Relaxed structures: Pa-3 RuSe2(100) on Fm-3m PbSe(100)

1 cell of RuSe2(100) on 2 of PbSe(100), with [001] along [001]; the film is strained by +3.2% and +3.2% in the plane and −1.4% along its normal. The learned potential PET-MAD placed the film on the substrate, for up to three pairs of terminations. DFT then relaxed up to 6 Å on each side of the interface, with the rest of the substrate held and the rest of the film rigid, and the same atoms of each slab alone.

The interface (16 Pb, 16 Ru and 48 Se atoms), relaxed in r2SCAN+rVV10:
80
Lattice="4.3452 4.3452 0 -4.3452 4.3452 0 0 0 60.48" pbc="T T F"
Se -0.003 4.338 7.34
Se -0.002 8.683 7.34
Pb 2.168 2.171 7.36
Pb 2.168 6.516 7.36
Se 2.168 2.169 10.245
Pb -0.003 4.345 10.237
Pb 4.342 4.345 10.237
Se 2.168 6.514 10.245
Se 0 0 13.447
Pb -2.173 2.173 13.447
Pb 2.173 2.173 13.447
Se 0 4.345 13.447
Pb 0 0 16.519
Se -2.173 2.173 16.519
Se 2.173 2.173 16.519
Pb 0 4.345 16.519
Se 0 0 19.591
Pb -2.173 2.173 19.591
Pb 2.173 2.173 19.591
Se 0 4.345 19.591
Pb 0 0 22.664
Se -2.173 2.173 22.664
Se 2.173 2.173 22.664
Pb 0 4.345 22.664
Pb -2.054 2.167 25.62
Se -0.085 4.362 25.617
Se 4.282 4.353 25.597
Pb -2.068 6.533 25.638
Pb 1.488 4.522 28.642
Pb -2.775 4.509 28.665
Se -0.638 2.818 29.402
Se -0.137 6.692 29.398
Se 2.547 4.453 31.305
Se -2.868 5.527 31.315
Ru -0.698 2.221 31.921
Ru -0.751 6.623 31.919
Se -2.867 3.366 32.566
Se 0.393 4.454 32.565
Se -0.687 1.248 34.168
Se -1.728 6.636 34.168
Ru -2.862 4.454 34.846
Ru 1.477 4.461 34.846
Se -0.695 3.337 35.545
Se 0.36 6.627 35.545
Se 2.524 4.453 37.1
Se -2.87 5.5 37.102
Ru -0.695 2.28 37.794
Ru -0.697 6.627 37.793
Se -2.864 3.406 38.484
Se 0.433 4.454 38.485
Se -0.692 1.232 40.041
Se -1.738 6.626 40.04
Ru -2.865 4.453 40.731
Ru 1.479 4.452 40.731
Se -0.698 3.327 41.422
Se 0.353 6.626 41.422
Se 2.524 4.453 42.977
Se -2.87 5.5 42.979
Ru -0.695 2.28 43.67
Ru -0.697 6.627 43.669
Se -2.864 3.406 44.36
Se 0.433 4.454 44.361
Se -0.692 1.232 45.917
Se -1.738 6.626 45.916
Ru -2.865 4.453 46.607
Ru 1.479 4.452 46.607
Se -0.698 3.327 47.299
Se 0.353 6.626 47.298
Se 2.553 4.462 48.855
Se -2.859 5.53 48.854
Ru -0.68 2.282 49.548
Ru -0.69 6.638 49.547
Se -2.864 3.4 50.21
Se 0.427 4.459 50.213
Se -0.711 1.201 51.887
Se -1.773 6.608 51.886
Ru -2.866 4.326 52.357
Ru 1.353 4.455 52.36
Se -0.712 3.387 53.127
Se 0.41 6.61 53.124

The strained slab of Pa-3 RuSe2(100) alone (16 Ru and 32 Se atoms), relaxed in r2SCAN+rVV10:
48
Lattice="4.3452 4.3452 0 -4.3452 4.3452 0 0 0 35.84" pbc="T T F"
Se 2.586 4.445 6.996
Se -2.889 5.574 6.997
Ru -0.705 2.159 7.75
Ru -0.829 6.629 7.75
Se -2.895 3.372 8.259
Se 0.383 4.439 8.258
Se -0.695 1.227 9.897
Se -1.762 6.638 9.897
Ru -2.87 4.456 10.566
Ru 1.469 4.463 10.565
Se -0.707 3.341 11.268
Se 0.353 6.625 11.267
Se 2.514 4.453 12.821
Se -2.88 5.5 12.823
Ru -0.705 2.28 13.514
Ru -0.706 6.627 13.513
Se -2.874 3.406 14.205
Se 0.423 4.453 14.206
Se -0.701 1.232 15.761
Se -1.748 6.626 15.761
Ru -2.875 4.453 16.451
Ru 1.47 4.452 16.452
Se -0.707 3.327 17.143
Se 0.343 6.625 17.143
Se 2.514 4.453 18.697
Se -2.88 5.5 18.699
Ru -0.705 2.28 19.391
Ru -0.706 6.627 19.39
Se -2.874 3.406 20.081
Se 0.423 4.453 20.082
Se -0.701 1.232 21.638
Se -1.748 6.626 21.637
Ru -2.875 4.453 22.328
Ru 1.47 4.452 22.328
Se -0.707 3.327 23.019
Se 0.343 6.625 23.019
Se 2.544 4.461 24.575
Se -2.869 5.53 24.575
Ru -0.689 2.282 25.268
Ru -0.699 6.638 25.268
Se -2.873 3.4 25.931
Se 0.418 4.459 25.934
Se -0.72 1.201 27.608
Se -1.783 6.608 27.606
Ru -2.875 4.325 28.078
Ru 1.344 4.455 28.081
Se -0.721 3.387 28.847
Se 0.401 6.61 28.844
